Relaxed point defects in Ca2NiSi3 (Pmmn)

Each is one defect in a periodic cell, named by the atoms that it adds and removes. Nearby atoms may have rearranged, and its site needn't be the most stable one. Unless it was free, the lattice is the bulk crystal's, which may come from another functional.

One Ca vacancy (Ca23Ni12Si36), relaxed in r2SCAN:
71
Lattice="3.9454 8.4919 0 -7.8907 8.4919 0 -11.8361 21.2297 13.5847" pbc="T T T"
Si -0.004 2.115 0.005
Si -1.96 4.244 0.011
Si -0.001 6.321 0.012
Si -3.969 6.362 0.005
Si -5.923 8.486 0.005
Si -1.971 8.516 0.001
Si 1.987 8.517 0.012
Si -5.928 12.729 0.014
Si -3.923 14.884 0.018
Ni -3.945 8.49 1.119
Ni 0.005 8.482 1.112
Ni -3.945 12.734 1.114
Ni 0.001 12.723 1.115
Ni 0.001 4.209 1.163
Ni -3.94 16.999 1.16
Ca -1.974 6.365 2.333
Ca -1.971 10.616 2.335
Ca -5.914 14.858 2.337
Ca -1.97 14.861 2.347
Ca -5.914 10.609 2.353
Ca -5.919 19.104 2.358
Si -3.956 8.481 3.383
Si -7.889 12.712 3.423
Si -3.958 12.739 3.377
Si 0.02 12.738 3.381
Si -7.872 16.967 3.376
Si -3.941 17 3.423
Si -5.92 12.715 4.782
Si -1.97 12.733 4.787
Si -9.858 16.986 4.788
Si -5.911 17 4.78
Si -1.973 16.986 4.784
Si -5.911 21.219 4.785
Ca -3.958 14.844 5.602
Ca -7.874 14.869 5.601
Ca -11.847 19.102 5.601
Ca -7.874 19.103 5.6
Ca -7.887 23.35 5.605
Ca -5.865 17.045 7.937
Ca -13.865 21.174 7.938
Ca -5.864 21.182 7.939
Ca -9.92 25.53 7.937
Ca -9.863 16.991 7.973
Ca -9.864 21.23 7.972
Si -7.882 14.865 8.765
Si -11.85 19.106 8.8
Si -7.88 19.112 8.799
Si -11.847 23.351 8.766
Si -7.893 23.358 8.764
Si -11.838 27.6 8.896
Si -9.865 19.111 10.191
Si -5.92 23.348 10.179
Si -13.812 23.358 10.177
Si -9.864 23.368 10.179
Si -13.813 27.604 10.246
Si -9.861 27.602 10.247
Ca -11.833 21.241 11.239
Ca -15.783 25.47 11.243
Ca -7.891 25.473 11.246
Ca -15.788 29.731 11.242
Ca -11.834 25.468 11.251
Ca -11.832 29.724 11.259
Ni -13.802 23.363 12.447
Ni -17.759 27.611 12.448
Ni -13.808 31.861 12.45
Ni -9.872 23.35 12.454
Ni -13.819 27.604 12.497
Ni -9.85 27.604 12.503
Si -15.783 31.837 13.574
Si -11.832 31.827 13.574
Si -13.807 33.994 13.581

One Ni vacancy (Ca24Ni11Si36), relaxed in r2SCAN:
71
Lattice="3.9454 8.4919 0 -7.8907 8.4919 0 -11.8361 21.2297 13.5847" pbc="T T T"
Si -0.011 6.427 -0.001
Si -1.97 8.494 0.027
Ni 0.002 12.732 1.067
Ni 0.024 4.34 1.157
Ni -3.955 8.472 1.176
Ni 0.012 8.503 1.178
Ni -3.968 12.636 1.155
Ca -5.946 10.587 2.329
Ca -5.889 14.886 2.328
Ca -1.994 14.862 2.322
Ca -5.896 19.105 2.324
Ca -1.977 6.383 2.356
Ca -1.968 10.597 2.354
Si -3.94 8.488 3.428
Si -3.95 12.693 3.405
Si 0.002 12.733 3.354
Si -7.881 12.776 3.407
Si -7.892 16.98 3.429
Si -3.944 16.981 3.423
Si -5.914 12.735 4.811
Si -1.971 12.74 4.782
Si -9.863 16.979 4.843
Si -5.921 16.989 4.83
Si -1.967 16.978 4.829
Si -5.917 21.226 4.783
Ca -7.884 14.865 5.631
Ca -3.945 14.86 5.593
Ca -11.836 19.099 5.631
Ca -7.892 19.115 5.606
Ca -3.94 19.105 5.592
Ca -7.894 23.338 5.605
Ca -9.864 16.984 7.986
Ca -5.923 16.988 7.982
Ca -13.805 21.236 7.988
Ca -9.871 21.228 7.982
Ca -5.918 21.231 7.969
Ca -9.863 25.476 7.983
Si -7.884 14.865 8.789
Si -11.833 19.104 8.798
Si -7.903 19.106 8.784
Si -7.897 23.348 8.784
Si -11.843 23.362 8.788
Si -11.832 27.601 8.781
Si -9.867 19.106 10.213
Si -9.875 23.342 10.197
Si -13.807 23.365 10.21
Si -5.913 23.353 10.189
Si -13.818 27.603 10.185
Si -9.857 27.613 10.202
Ca -7.901 25.409 11.188
Ca -11.826 25.542 11.188
Ca -15.752 29.722 11.21
Ca -11.866 29.724 11.21
Ca -11.837 21.232 11.286
Ca -15.782 25.477 11.262
Ni -13.805 27.618 12.446
Ni -13.78 23.338 12.486
Ni -9.891 23.316 12.475
Ni -17.786 27.627 12.487
Ni -9.837 27.645 12.482
Ni -13.814 31.831 12.45
Si -11.834 23.638 13.508
Si -17.649 29.721 13.547
Si -15.784 35.797 13.507
Si -13.767 25.528 13.572
Si -9.862 25.476 13.557
Si -15.774 27.641 13.565
Si -9.966 29.737 13.551
Si -15.777 31.777 13.581
Si -11.846 31.787 13.565
Si -13.845 33.929 13.572

One Si vacancy (Ca24Ni12Si35), relaxed in r2SCAN:
71
Lattice="3.9454 8.4919 0 -7.8907 8.4919 0 -11.8361 21.2297 13.5847" pbc="T T T"
Si -0.007 2.217 0
Si -1.937 4.186 0.013
Si -3.974 6.41 0.01
Si 0.016 6.395 0.021
Si -1.97 8.491 0.011
Si -3.972 10.57 0.021
Si 0.036 10.553 0.009
Si -5.918 12.747 0.008
Si -2 12.818 0.022
Si -3.949 14.75 0.004
Ni -3.943 16.975 0.793
Ni 0.006 12.73 1.094
Ni 0.017 4.263 1.159
Ni -3.913 8.481 1.183
Ni -0.027 8.49 1.183
Ni -3.962 12.706 1.157
Ca -1.972 6.356 2.345
Ca -1.97 10.623 2.342
Ca -5.934 10.534 2.364
Ca -5.906 14.94 2.362
Ca -1.989 14.948 2.364
Ca -5.898 19.019 2.368
Si -3.903 8.494 3.45
Si -7.873 12.74 3.411
Si -3.958 12.728 3.408
Si 0.003 12.733 3.372
Si -7.929 16.975 3.451
Si -5.917 12.737 4.818
Si -1.971 12.756 4.794
Si -9.861 16.981 4.802
Si -6.03 16.978 4.82
Si -1.861 16.985 4.814
Si -5.915 21.213 4.798
Ca -3.945 15.007 5.511
Ca -3.947 18.959 5.517
Ca -7.902 14.862 5.632
Ca -11.822 19.1 5.626
Ca -7.902 19.101 5.621
Ca -7.876 23.356 5.622
Ca -9.861 16.984 7.991
Ca -5.959 16.988 7.963
Ca -13.811 21.231 7.963
Ca -9.874 21.247 7.967
Ca -5.91 21.222 7.978
Ca -9.828 25.478 7.956
Si -11.841 23.381 8.748
Si -7.905 14.851 8.808
Si -11.828 19.111 8.785
Si -7.901 19.125 8.805
Si -7.877 23.345 8.814
Si -11.841 27.584 8.78
Si -9.87 19.121 10.197
Si -9.877 23.348 10.182
Si -13.802 23.351 10.174
Si -5.917 23.37 10.239
Si -13.811 27.585 10.213
Si -9.863 27.611 10.184
Ca -11.839 21.235 11.245
Ca -11.833 25.488 11.228
Ca -7.895 25.465 11.236
Ca -15.766 29.726 11.227
Ca -11.851 29.716 11.221
Ca -15.782 25.477 11.268
Ni -13.803 23.344 12.428
Ni -9.863 23.379 12.445
Ni -17.762 27.626 12.446
Ni -9.871 27.587 12.446
Ni -13.808 27.588 12.493
Ni -13.809 31.863 12.514
Si -17.644 29.741 13.564
Si -9.969 29.727 13.562
